Relaxed structures from a DFT study of interstitial H in amorphous In-Ga oxide (In:Ga = 1:1)

They can include metastable forms and reference structures, such as a clean host or a free molecule. Learned potentials proposed many of the starting structures, and made any amorphous part.

A periodic cell (Ga36HIn36O108, charge -1), relaxed in r2SCAN:
181
Lattice="13.2648 0 0 0 13.2648 0 0 0 13.2648" pbc="T T T"
In 3.592 6.738 0.005
In 3.821 0.247 0.063
Ga 6.936 3.192 0.33
In 3.3 3.406 0.284
O 8.059 4.692 0.286
O 1.188 3.711 0.463
O 7.702 11.941 0.662
O 8.066 1.836 0.8
Ga 7.04 6.145 0.795
In 7.541 9.704 0.81
In 12.663 2.522 0.944
O 11.886 8.238 0.911
O 9.618 9.798 0.889
O 8.079 7.658 0.968
O 5.306 3.213 1.112
In 4.178 10.034 1.335
O 2.842 1.508 1.408
O 3.334 5.207 1.431
Ga 10.467 11.397 1.379
O 4.527 12.067 1.365
O 10.562 2.605 1.503
In 0.835 12.085 1.546
O 4.214 8.008 1.562
In 0.603 8.439 1.551
O 1.931 10.128 1.647
O 10.285 5.493 1.693
O 13.143 0.688 1.926
In 10.072 7.764 1.925
Ga 6.312 12.181 1.865
O 9.918 12.939 2.232
O 12.17 11.331 2.271
In 1.434 4.793 2.466
O 6.43 5.782 2.517
O 0.694 6.695 2.583
O 6.622 10.475 2.563
O 12.974 3.624 2.723
O 6.489 0.465 2.778
In 8.444 1.149 2.752
Ga 10.283 3.941 2.806
In 4.866 4.241 2.891
Ga 2.492 1.709 3.174
In 11.589 0.301 3.277
O 10.49 9.509 3.33
O 2.882 3.482 3.379
O 1.631 12.133 3.508
In 4.295 7.599 3.579
O 4.202 9.895 3.59
O 8.903 2.973 3.721
O 0.233 9.195 3.699
O 9.034 7.383 3.801
Ga 7.288 6.669 3.886
In 2.169 10.123 3.94
Ga 12.077 10.341 3.913
O 5.873 2.997 4.342
O 4.294 5.632 4.335
O 3.555 0.862 4.401
O 10.96 4.499 4.435
O 6.182 8.015 4.396
O 1.025 1.631 4.544
In 5.575 0.916 4.609
O 11.313 1.807 4.643
In 0.413 7.124 4.617
O 2.501 7.95 4.615
In 6.078 10.179 4.601
O 8.793 0.504 4.817
In 12.79 3.387 4.768
O 1.162 5.122 4.787
O 12.381 12.161 4.805
Ga 0.767 13.04 4.83
Ga 9.654 9.108 4.892
O 7.757 5.43 5.177
In 9.911 6.033 5.313
O 11.744 7.105 5.323
O 6.112 12.262 5.265
Ga 9.551 2.14 5.372
O 8.207 10.192 5.415
Ga 2.91 5.169 5.453
Ga 6.827 3.909 5.609
O 11.395 9.885 5.71
O 2.169 10.094 6.046
In 8.059 12.269 6.069
In 2.64 1.627 6.174
O 7.855 2.613 6.43
O 9.522 8.007 6.439
O 1.686 13.049 6.413
Ga 2.591 8.269 6.517
O 2.706 3.691 6.573
O 3.424 6.505 6.735
O 5.872 9.494 6.706
O 0.881 7.546 6.789
O 4.633 1.565 6.864
O 12.803 3.828 6.887
In 11.664 11.526 6.928
O 5.669 4.405 7.045
In 11.639 8.129 7.117
O 10.228 2.374 7.238
O 9.918 5.226 7.239
Ga 2.098 11.452 7.224
O 12.059 0.255 7.299
In 7.776 8.851 7.256
O 9.725 12.343 7.319
Ga 1.195 3.776 7.728
Ga 11.138 3.928 7.739
In 5.225 6.374 7.672
O 3.847 11.692 7.755
O 7.202 6.886 7.866
Ga 4.873 3.068 8.012
Ga 4.807 10.142 7.999
O 6.935 12.316 7.95
O 3.515 8.795 8.095
O 0.451 11.462 8.082
In 5.171 0.017 8.191
Ga 10.454 0.718 8.186
O 1.47 1.998 8.197
Ga 8.02 2.413 8.286
Ga 8.59 5.763 8.458
O 11.408 9.795 8.477
Ga 0.9 6.936 8.566
O 12.335 6.878 8.64
H 0.835 8.834 8.65
In 0.173 0.301 8.784
O 1.62 5.199 8.79
O 8.322 10.1 8.77
O 6.262 2.13 8.903
O 8.765 0.886 9.027
O 8.33 4.036 9.198
Ga 8.277 12.165 9.239
O 3.771 3.548 9.44
O 9.581 6.997 9.412
O 11.364 4.195 9.532
Ga 9.935 9.969 9.602
O 4.751 6.17 9.706
In 0.016 10.036 9.661
O 4.143 0.681 9.795
O 11.577 1.036 9.768
O 5.094 10.101 9.826
Ga 3.109 5.298 10.028
O 9.982 11.783 9.967
O 1.959 7.303 10.129
In 2.431 2.013 10.226
In 3.314 8.956 10.238
O 1.52 0.179 10.296
In 11.376 6.168 10.318
O 1.925 10.388 10.735
O 12.818 11.755 10.808
In 5.463 1.783 10.916
O 0.663 3.029 10.915
O 7.535 5.931 10.873
O 7.303 11.704 10.881
In 11.777 2.78 10.992
Ga 8.085 4.188 11.088
Ga 8.746 7.426 11.065
O 7.083 8.362 11.102
Ga 5.833 6.881 11.198
O 12.676 8.719 11.246
O 9.77 9.048 11.177
Ga 6.351 10.091 11.164
O 13.189 5.957 11.359
Ga 1.32 12.003 11.384
In 11.056 12.853 11.42
Ga 0.775 7.543 11.597
O 6.72 3.153 11.734
O 4.304 7.935 11.685
O 2.676 5.007 11.82
O 9.626 3.437 11.92
O 3.6 2.006 12.049
O 10.11 6.379 12.028
O 9.13 0.425 12.053
Ga 0.727 4.473 12.085
Ga 7.516 12.862 12.362
O 5.834 0.4 12.451
O 11.541 1.372 12.597
In 11.223 9.415 12.598
O 12.004 4.099 12.761
O 5.632 6.068 12.886
O 5.81 10.06 12.958
O 11.283 11.476 12.987
O 1.94 12.448 13.045
Ga 9.708 1.864 13.125
O 1.665 7.692 13.147
Ga 10.256 4.892 13.174

A periodic cell (Ga36HIn36O108, charge -1), relaxed in HSE06:
181
Lattice="13.2648 0 0 0 13.2648 0 0 0 13.2648" pbc="T T T"
In 3.585 6.751 0.008
In 3.808 0.243 0.064
Ga 6.935 3.195 0.339
In 3.289 3.394 0.305
O 8.036 4.699 0.289
O 1.183 3.708 0.447
O 7.69 11.938 0.661
O 8.08 1.856 0.82
Ga 7.039 6.153 0.808
In 7.541 9.705 0.836
In 12.666 2.528 0.942
O 11.872 8.251 0.92
O 9.611 9.807 0.906
O 8.076 7.667 1.001
O 5.304 3.23 1.118
O 4.528 12.053 1.339
O 2.853 1.501 1.415
O 3.321 5.207 1.404
In 4.166 10.031 1.359
Ga 10.474 11.404 1.372
O 10.577 2.627 1.488
In 0.595 8.428 1.549
O 4.179 8.015 1.579
In 0.836 12.076 1.554
O 10.276 5.494 1.672
O 1.919 10.115 1.653
O 13.125 0.675 1.902
In 10.066 7.77 1.935
Ga 6.304 12.176 1.856
O 9.933 12.936 2.249
O 12.175 11.314 2.256
In 1.442 4.811 2.461
O 6.436 5.782 2.53
O 0.689 6.701 2.595
O 6.613 10.482 2.57
O 13.028 3.602 2.722
O 6.498 0.454 2.774
In 8.449 1.132 2.754
Ga 10.257 3.945 2.789
In 4.873 4.243 2.895
Ga 2.495 1.726 3.178
In 11.603 0.307 3.273
O 2.891 3.493 3.344
O 10.501 9.487 3.346
O 1.64 12.117 3.5
In 4.295 7.604 3.588
O 4.199 9.899 3.6
O 8.914 2.952 3.717
O 0.238 9.195 3.71
O 9.042 7.37 3.813
Ga 7.291 6.667 3.9
In 2.167 10.113 3.949
Ga 12.081 10.339 3.907
O 5.877 2.988 4.35
O 4.276 5.636 4.311
O 3.566 0.891 4.404
O 10.971 4.521 4.392
O 6.18 8.018 4.387
O 1.036 1.621 4.532
In 5.578 0.905 4.586
O 11.316 1.812 4.625
In 0.419 7.129 4.627
O 2.508 7.953 4.625
In 6.079 10.181 4.604
In 12.783 3.391 4.749
O 8.779 0.501 4.823
O 1.171 5.139 4.779
O 12.393 12.171 4.784
Ga 0.786 13.035 4.818
Ga 9.659 9.118 4.905
O 7.763 5.419 5.177
In 9.932 6.036 5.308
O 6.126 12.266 5.253
Ga 9.555 2.122 5.369
O 11.762 7.107 5.362
O 8.209 10.195 5.417
Ga 2.91 5.182 5.454
Ga 6.836 3.897 5.614
O 11.399 9.902 5.713
O 2.182 10.092 6.05
In 8.057 12.267 6.076
In 2.643 1.624 6.177
O 7.869 2.619 6.446
O 9.526 8.016 6.445
O 1.713 13.041 6.389
O 2.686 3.686 6.549
Ga 2.601 8.265 6.526
O 3.466 6.508 6.723
O 5.889 9.517 6.716
O 0.908 7.529 6.804
O 4.615 1.552 6.896
O 12.808 3.825 6.867
In 11.663 11.532 6.928
O 5.67 4.38 7.052
In 11.629 8.146 7.134
O 10.25 2.36 7.215
O 9.925 5.211 7.221
Ga 2.103 11.452 7.223
O 12.063 0.238 7.319
In 7.776 8.848 7.259
O 9.729 12.349 7.306
Ga 1.196 3.769 7.718
Ga 11.144 3.912 7.722
In 5.237 6.334 7.69
O 7.204 6.875 7.849
O 3.85 11.682 7.767
Ga 4.881 3.046 8.028
Ga 4.806 10.131 8.009
O 6.934 12.347 7.954
O 3.516 8.794 8.103
O 0.466 11.485 8.088
In 5.154 0.005 8.207
Ga 10.454 0.716 8.184
O 1.465 1.994 8.196
Ga 8.008 2.411 8.3
Ga 8.594 5.748 8.433
O 11.406 9.815 8.477
Ga 0.892 6.926 8.571
H 0.813 8.879 8.621
O 12.33 6.908 8.656
In 0.169 0.3 8.801
O 1.624 5.196 8.78
O 8.331 10.103 8.754
O 6.262 2.131 8.929
O 8.771 0.891 9.021
O 8.326 4.038 9.201
Ga 8.266 12.169 9.244
O 3.758 3.539 9.428
O 9.576 6.963 9.404
O 11.373 4.174 9.516
Ga 9.933 9.983 9.602
O 4.747 6.157 9.709
In 0.02 10.052 9.668
O 4.15 0.694 9.804
O 11.576 1.036 9.769
O 5.087 10.093 9.836
Ga 3.111 5.281 10.022
O 9.965 11.791 9.976
O 1.924 7.334 10.119
In 2.433 2.013 10.228
In 3.297 8.964 10.238
O 1.515 0.195 10.308
In 11.368 6.134 10.3
O 1.933 10.411 10.73
O 12.819 11.776 10.805
In 5.459 1.779 10.937
O 0.667 3.035 10.901
O 7.521 5.931 10.886
O 7.292 11.697 10.883
In 11.795 2.772 10.987
Ga 8.743 7.415 11.043
Ga 8.074 4.194 11.097
O 7.082 8.358 11.086
Ga 5.826 6.889 11.206
O 9.785 9.029 11.158
Ga 6.342 10.081 11.176
O 12.701 8.771 11.281
O 13.173 5.961 11.357
Ga 1.318 12.013 11.386
In 11.046 12.859 11.42
Ga 0.758 7.547 11.597
O 6.722 3.142 11.742
O 4.28 7.925 11.668
O 2.663 5.013 11.801
O 9.616 3.45 11.928
O 10.11 6.363 12.001
O 9.119 0.427 12.065
O 3.597 2.009 12.059
Ga 0.736 4.478 12.069
Ga 7.51 12.854 12.361
O 5.825 0.39 12.452
O 11.53 1.378 12.584
In 11.208 9.411 12.601
O 12.007 4.09 12.743
O 5.629 6.115 12.905
O 5.823 10.031 12.973
O 11.25 11.468 12.967
Ga 9.704 1.878 13.118
O 1.647 7.673 13.15
O 1.932 12.444 13.054
Ga 10.273 4.894 13.159

A periodic cell (Ga36HIn36O108, charge -1), relaxed in r2SCAN:
181
Lattice="13.2648 0 0 0 13.2648 0 0 0 13.2648" pbc="T T T"
In 3.808 0.253 0.065
O 7.955 4.732 0.18
Ga 6.919 3.179 0.323
In 3.304 3.409 0.297
O 1.21 3.786 0.406
O 7.686 11.946 0.644
Ga 6.975 6.187 0.728
O 8.109 1.893 0.834
In 7.516 9.722 0.789
In 12.73 2.566 0.915
O 8.055 7.678 0.93
O 11.847 8.25 0.893
O 9.591 9.843 0.914
O 5.3 3.211 1.122
In 4.151 10.049 1.326
O 2.827 1.524 1.424
O 3.354 5.228 1.424
Ga 10.469 11.444 1.354
O 4.534 12.073 1.364
O 10.638 2.645 1.495
O 4.144 8.018 1.519
In 0.571 8.421 1.538
In 0.835 12.088 1.533
O 10.251 5.493 1.665
O 1.911 10.103 1.652
O 13.164 0.708 1.901
In 10.046 7.765 1.916
Ga 6.314 12.186 1.867
O 9.932 12.991 2.206
O 12.156 11.358 2.262
In 1.466 4.826 2.457
O 6.404 5.793 2.465
O 0.663 6.693 2.603
O 6.619 10.477 2.554
O 13.074 3.59 2.737
O 6.484 0.47 2.781
In 8.434 1.163 2.778
Ga 10.291 3.949 2.795
In 4.87 4.235 2.907
Ga 2.458 1.721 3.198
In 11.616 0.34 3.254
O 10.479 9.509 3.326
O 2.885 3.492 3.395
In 4.261 7.586 3.542
O 1.598 12.13 3.511
O 4.193 9.873 3.567
O 8.94 2.978 3.739
O 0.206 9.2 3.69
Ga 7.272 6.66 3.841
O 9.018 7.379 3.778
In 2.152 10.114 3.902
Ga 12.058 10.355 3.897
O 5.908 2.965 4.331
O 3.514 0.854 4.423
O 11.005 4.516 4.402
O 4.303 5.633 4.359
O 6.159 7.999 4.351
In 5.532 0.886 4.606
O 1.016 1.611 4.597
In 0.413 7.147 4.627
O 2.485 7.929 4.626
In 6.064 10.151 4.593
O 11.357 1.811 4.669
O 8.815 0.517 4.823
In 12.828 3.411 4.793
O 1.171 5.149 4.835
O 12.344 12.161 4.811
Ga 9.618 9.087 4.862
Ga 0.754 13.007 4.869
O 7.76 5.419 5.124
O 6.123 12.232 5.231
In 9.899 6.007 5.304
O 11.732 7.088 5.282
Ga 9.605 2.138 5.4
O 8.187 10.177 5.415
Ga 2.918 5.174 5.484
Ga 6.885 3.874 5.583
O 11.374 9.864 5.704
O 2.202 10.11 5.976
In 8.062 12.269 6.047
In 2.609 1.576 6.237
O 9.508 7.985 6.405
O 7.948 2.649 6.466
Ga 2.582 8.317 6.537
O 1.643 12.985 6.469
O 2.735 3.681 6.61
O 5.847 9.378 6.719
O 4.646 1.523 6.836
O 3.425 6.557 6.759
O 12.864 3.877 6.943
O 0.833 7.704 6.851
In 11.598 11.484 6.917
O 5.693 4.377 6.996
In 11.607 8.106 7.071
O 9.905 5.204 7.236
Ga 2.185 11.394 7.229
O 10.354 2.375 7.252
In 7.783 8.828 7.263
O 9.732 12.395 7.297
O 12.156 0.099 7.443
In 5.277 6.358 7.586
O 3.951 11.708 7.63
Ga 1.244 3.741 7.804
Ga 11.187 3.983 7.791
O 7.239 6.854 7.847
Ga 4.918 3.026 7.949
O 6.983 12.339 7.93
Ga 4.822 10.125 7.999
O 3.371 8.976 8.145
In 5.21 0.007 8.209
Ga 10.528 0.741 8.211
O 1.495 1.95 8.234
O 0.66 11.212 8.244
Ga 8.058 2.434 8.334
Ga 8.628 5.758 8.507
Ga 0.828 6.813 8.494
O 12.27 6.759 8.5
O 11.428 9.751 8.49
O 8.367 10.135 8.704
O 1.755 5.238 8.818
O 6.287 2.092 8.875
In 0.188 0.078 8.991
O 8.824 0.904 9.043
Ga 8.334 12.202 9.209
O 8.346 4.043 9.263
O 3.847 3.439 9.423
O 9.585 7.065 9.415
O 11.358 4.294 9.582
O 4.807 6.104 9.621
Ga 9.921 9.96 9.624
O 1.327 8.099 9.72
In 13.185 9.918 9.75
O 4.136 0.641 9.798
O 11.602 1.071 9.804
O 5.08 10.176 9.819
Ga 3.285 5.128 10.005
O 10.036 11.787 9.95
In 2.422 1.975 10.252
In 3.132 9.315 10.315
In 11.442 6.337 10.367
H 2.839 11.352 10.442
O 1.429 0.247 10.565
O 12.876 11.782 10.707
In 5.46 1.773 10.897
O 0.715 3.157 10.851
O 7.504 5.97 10.852
O 7.338 11.745 10.856
In 11.84 2.846 10.977
Ga 8.68 7.453 11.043
O 6.984 8.388 10.968
Ga 5.732 6.965 11.101
O 12.239 8.51 11.098
Ga 6.359 10.146 11.126
Ga 8.08 4.252 11.185
O 0.129 6.099 11.166
O 9.541 9.15 11.23
Ga 1.47 11.817 11.393
In 11.099 12.886 11.423
O 4.043 7.883 11.463
O 1.354 9.827 11.504
Ga 0.704 7.851 11.568
O 6.73 3.124 11.721
O 2.766 5.035 11.77
O 9.659 3.49 11.975
Ga 0.777 4.613 12.027
O 10.094 6.445 12.031
O 9.176 0.444 12.095
O 3.619 2.019 12.057
Ga 7.541 12.893 12.352
O 5.852 0.416 12.455
O 11.592 1.441 12.588
In 11.077 9.401 12.604
O 12.079 4.232 12.704
O 5.566 6.225 12.815
O 5.783 10.027 12.912
O 11.289 11.468 12.951
Ga 9.75 1.908 13.144
Ga 10.337 4.95 13.137
O 1.994 12.382 13.079
In 3.513 6.762 13.208
O 1.511 7.5 13.159

A periodic cell (Ga36HIn36O108, charge -1), relaxed in HSE06:
181
Lattice="13.2648 0 0 0 13.2648 0 0 0 13.2648" pbc="T T T"
In 3.787 0.246 0.067
O 7.92 4.735 0.173
Ga 6.909 3.178 0.33
In 3.291 3.387 0.324
O 1.203 3.773 0.394
O 7.674 11.944 0.642
Ga 6.967 6.191 0.74
In 7.507 9.718 0.813
O 8.117 1.913 0.85
In 12.728 2.567 0.915
O 11.831 8.26 0.898
O 9.576 9.84 0.911
O 8.045 7.681 0.967
O 5.294 3.219 1.132
In 4.127 10.046 1.345
Ga 10.457 11.442 1.345
O 4.532 12.055 1.338
O 2.838 1.514 1.44
O 3.336 5.224 1.395
O 10.649 2.65 1.49
O 4.113 8.023 1.532
In 0.561 8.414 1.532
O 10.237 5.489 1.641
In 0.823 12.083 1.552
O 1.895 10.092 1.666
O 13.137 0.697 1.89
In 10.034 7.762 1.914
Ga 6.302 12.182 1.855
O 12.149 11.337 2.239
O 9.929 12.977 2.229
In 1.472 4.835 2.453
O 6.41 5.782 2.477
O 0.671 6.698 2.6
O 6.612 10.484 2.56
O 13.116 3.571 2.736
O 6.485 0.459 2.777
In 8.428 1.15 2.778
Ga 10.266 3.947 2.778
In 4.874 4.235 2.912
In 11.61 0.35 3.244
Ga 2.454 1.735 3.209
O 10.475 9.483 3.32
O 2.892 3.5 3.363
In 4.254 7.595 3.546
O 1.584 12.111 3.517
O 4.184 9.877 3.576
O 8.946 2.958 3.734
O 0.202 9.195 3.693
O 9.021 7.363 3.786
Ga 7.27 6.653 3.851
In 2.143 10.104 3.914
Ga 12.05 10.343 3.87
O 5.908 2.958 4.343
O 4.282 5.639 4.332
O 6.155 8 4.333
O 3.511 0.875 4.434
O 11.01 4.532 4.36
In 5.519 0.88 4.582
O 1.015 1.601 4.592
In 0.416 7.147 4.623
O 2.486 7.936 4.633
In 6.063 10.148 4.589
O 11.351 1.811 4.657
O 8.786 0.516 4.825
In 12.815 3.412 4.773
O 1.178 5.163 4.821
O 12.329 12.171 4.785
Ga 9.606 9.078 4.851
Ga 0.75 13.001 4.866
O 7.767 5.407 5.123
O 6.114 12.233 5.213
In 9.918 6.003 5.298
O 11.747 7.084 5.304
Ga 9.6 2.116 5.401
O 8.189 10.181 5.405
Ga 2.917 5.187 5.481
Ga 6.892 3.864 5.592
O 11.362 9.864 5.682
O 2.194 10.109 5.985
In 8.027 12.27 6.042
In 2.6 1.569 6.25
O 9.515 7.989 6.403
O 7.969 2.661 6.485
Ga 2.585 8.317 6.544
O 1.648 12.97 6.454
O 2.721 3.681 6.581
O 3.461 6.564 6.746
O 5.877 9.398 6.72
In 11.493 11.499 6.848
O 4.628 1.519 6.857
O 12.866 3.871 6.918
O 0.847 7.692 6.851
O 5.693 4.36 7.005
In 11.61 8.122 7.068
O 10.388 2.346 7.237
O 9.914 5.181 7.218
Ga 2.226 11.401 7.228
In 7.791 8.817 7.262
O 9.697 12.431 7.269
O 12.151 0.011 7.504
In 5.283 6.324 7.61
O 3.993 11.704 7.616
Ga 1.247 3.738 7.783
Ga 11.194 3.959 7.776
O 7.241 6.842 7.832
O 6.977 12.362 7.936
Ga 4.914 3.013 7.963
Ga 4.838 10.118 8
O 3.384 8.981 8.144
In 5.202 0.013 8.217
Ga 10.532 0.738 8.231
O 1.501 1.954 8.223
Ga 8.044 2.435 8.353
O 0.846 11.236 8.4
Ga 8.633 5.737 8.481
Ga 0.824 6.817 8.493
O 12.267 6.798 8.509
O 11.463 9.788 8.47
O 8.403 10.141 8.666
O 1.745 5.238 8.799
O 6.281 2.095 8.893
In 0.182 0.014 9.044
O 8.826 0.911 9.046
Ga 8.322 12.212 9.213
O 8.339 4.048 9.271
O 3.829 3.45 9.415
O 9.583 7.028 9.4
O 11.373 4.276 9.565
O 4.798 6.108 9.63
Ga 9.945 9.987 9.604
O 1.342 8.077 9.727
O 4.139 0.67 9.791
O 11.605 1.071 9.811
In 13.199 9.944 9.771
O 5.082 10.162 9.82
O 10.03 11.809 9.936
Ga 3.27 5.134 9.998
In 2.419 1.978 10.241
In 11.437 6.312 10.347
In 3.145 9.309 10.31
O 1.425 0.269 10.592
H 2.998 11.432 10.644
O 12.878 11.801 10.735
O 0.721 3.163 10.837
In 5.447 1.772 10.918
O 7.492 5.978 10.869
O 7.337 11.736 10.856
In 11.866 2.84 10.969
Ga 8.682 7.45 11.011
O 6.991 8.392 10.96
Ga 5.732 6.974 11.113
O 12.265 8.548 11.112
Ga 6.35 10.141 11.14
Ga 8.063 4.264 11.205
O 0.1 6.097 11.182
O 9.575 9.134 11.186
O 1.395 9.856 11.438
Ga 1.527 11.836 11.406
In 11.089 12.893 11.43
Ga 0.704 7.842 11.548
O 4.047 7.888 11.467
O 6.727 3.113 11.727
O 2.744 5.06 11.754
O 9.645 3.509 11.985
Ga 0.787 4.609 12.015
O 10.101 6.44 12.005
O 9.166 0.448 12.107
O 3.61 2.019 12.067
Ga 7.534 12.886 12.352
O 5.841 0.405 12.451
O 11.58 1.453 12.578
In 11.063 9.395 12.601
O 12.082 4.216 12.692
O 5.561 6.26 12.833
O 5.798 10.011 12.925
O 11.239 11.459 12.934
Ga 9.745 1.925 13.135
Ga 10.362 4.955 13.118
O 1.515 7.545 13.142
O 1.969 12.397 13.118
In 3.506 6.771 13.207

A periodic cell (Ga36HIn36O108, charge -1), relaxed in r2SCAN:
181
Lattice="13.2648 0 0 0 13.2648 0 0 0 13.2648" pbc="T T T"
In 3.776 0.255 0.057
O 8.019 4.742 0.093
O 0.101 10.48 0.107
Ga 6.88 3.235 0.233
In 3.28 3.42 0.161
O 1.171 3.713 0.378
O 7.764 11.981 0.611
Ga 7.034 6.185 0.727
In 7.552 9.697 0.742
O 8.018 1.963 0.842
O 11.849 8.158 0.838
O 8.098 7.67 0.879
In 12.643 2.56 0.969
O 5.264 3.25 1.022
O 9.587 9.87 1.013
O 3.331 5.23 1.328
Ga 10.161 11.624 1.312
O 4.59 12.099 1.311
O 2.869 1.608 1.378
O 10.54 2.839 1.437
In 0.613 8.641 1.353
In 4.308 10.048 1.381
O 4.438 7.991 1.5
In 0.62 12.072 1.517
O 10.194 5.561 1.679
O 2.207 10.047 1.724
Ga 6.362 12.223 1.813
In 10.081 7.791 1.909
O 9.825 0.028 2.031
O 13.066 0.737 1.958
In 1.47 4.905 2.391
O 6.531 5.696 2.449
O 0.79 6.844 2.411
O 11.815 11.541 2.38
O 6.617 10.494 2.488
O 13.055 3.709 2.679
O 6.465 0.48 2.775
In 8.336 1.316 2.812
Ga 10.237 4.047 2.819
In 4.894 4.241 2.833
Ga 2.485 1.802 3.139
In 11.478 0.299 3.293
O 2.901 3.575 3.366
O 10.568 9.359 3.366
O 1.535 12.146 3.404
In 4.311 7.654 3.538
O 0.226 9.332 3.576
O 4.281 9.883 3.649
O 8.919 3.063 3.8
Ga 7.303 6.625 3.85
O 9.034 7.352 3.798
In 2.211 10.174 3.865
Ga 12.027 10.399 3.896
O 3.526 0.892 4.342
O 5.94 2.963 4.283
O 4.37 5.68 4.254
O 6.227 7.999 4.333
O 11.015 4.571 4.398
In 0.409 7.245 4.428
O 1.043 1.692 4.52
In 5.529 0.884 4.603
O 11.374 1.868 4.627
O 2.48 7.94 4.572
In 6.167 10.163 4.579
In 12.838 3.459 4.716
O 1.178 5.246 4.71
O 8.936 0.509 4.757
Ga 0.76 13.088 4.757
Ga 9.661 9.053 4.876
O 12.375 12.227 4.86
O 7.78 5.422 5.173
O 6.202 12.264 5.232
Ga 2.945 5.223 5.313
In 9.936 6.049 5.336
O 11.814 7.105 5.283
Ga 9.648 2.144 5.402
O 8.262 10.191 5.385
Ga 6.93 3.851 5.549
O 11.432 9.912 5.714
O 2.262 10.107 5.951
In 8.163 12.281 6.014
In 2.635 1.615 6.157
O 1.718 13.001 6.308
O 7.959 2.586 6.441
O 2.834 3.756 6.443
O 9.583 7.995 6.44
Ga 2.611 8.299 6.467
O 3.439 6.533 6.668
O 5.958 9.441 6.689
O 4.676 1.496 6.787
O 12.893 3.959 6.842
O 0.873 7.755 6.895
In 11.77 11.533 6.931
O 5.751 4.346 6.994
In 11.733 8.162 7.05
Ga 2.192 11.457 7.135
O 10.398 2.361 7.232
O 9.848 12.407 7.223
O 9.923 5.205 7.251
In 7.848 8.827 7.29
O 12.259 0.116 7.628
Ga 1.336 3.816 7.577
In 5.26 6.32 7.565
O 3.953 11.691 7.625
Ga 11.224 3.97 7.72
O 7.221 6.863 7.845
Ga 4.946 2.996 7.912
Ga 4.871 10.133 7.933
O 7.047 12.266 7.89
O 1.608 2.074 8.044
O 3.535 8.839 8.051
O 0.642 11.25 8.116
In 5.288 13.236 8.127
Ga 10.576 0.717 8.207
Ga 8.069 2.386 8.308
Ga 8.602 5.758 8.504
Ga 0.89 6.793 8.475
O 12.333 6.821 8.546
O 11.541 9.76 8.513
O 6.294 2.021 8.844
O 1.742 5.167 8.821
O 8.459 10.094 8.757
O 8.85 0.863 8.994
In 0.255 0.081 9.247
O 8.375 4.003 9.22
Ga 8.366 12.144 9.193
O 3.868 3.273 9.422
O 9.594 7.075 9.381
O 11.471 4.258 9.512
O 4.792 6.006 9.607
Ga 10.046 9.948 9.658
In 0.108 9.983 9.659
O 4.214 0.431 9.791
O 1.469 7.984 9.784
O 5.121 10.145 9.773
O 11.554 1.115 9.875
O 10.081 11.796 9.896
H 0.51 3.71 9.987
Ga 3.306 4.96 10.007
In 2.4 1.492 10.072
In 3.33 9.028 10.168
In 11.383 6.258 10.29
O 7.556 5.963 10.731
O 0.58 3.186 10.8
O 1.928 10.406 10.786
O 7.357 11.73 10.83
O 12.9 11.871 10.804
In 5.394 1.782 10.85
In 11.558 2.863 11.041
O 7.077 8.372 11.012
Ga 8.07 4.235 11.119
Ga 5.85 6.856 11.079
Ga 8.771 7.488 11.056
Ga 6.397 10.12 11.097
O 0.037 6.029 11.178
O 12.531 8.758 11.156
O 9.787 9.106 11.268
In 10.958 12.971 11.398
Ga 0.713 7.683 11.509
O 4.247 7.825 11.483
O 6.656 3.182 11.645
O 2.696 4.987 11.743
O 3.494 1.944 11.931
O 9.618 3.446 11.926
O 9.05 0.57 12.01
O 10.084 6.343 11.958
Ga 1.017 11.39 12.018
Ga 0.66 4.598 12.122
Ga 7.493 12.908 12.306
O 5.823 0.45 12.43
O 11.507 1.447 12.66
O 12.021 4.222 12.708
In 11.319 9.604 12.715
O 5.642 6.103 12.792
O 5.843 10.069 12.879
O 10.902 11.639 12.913
O 1.706 7.741 12.989
O 1.871 12.603 13.069
Ga 9.67 1.876 13.223
Ga 10.227 4.92 13.183
In 3.625 6.798 13.224
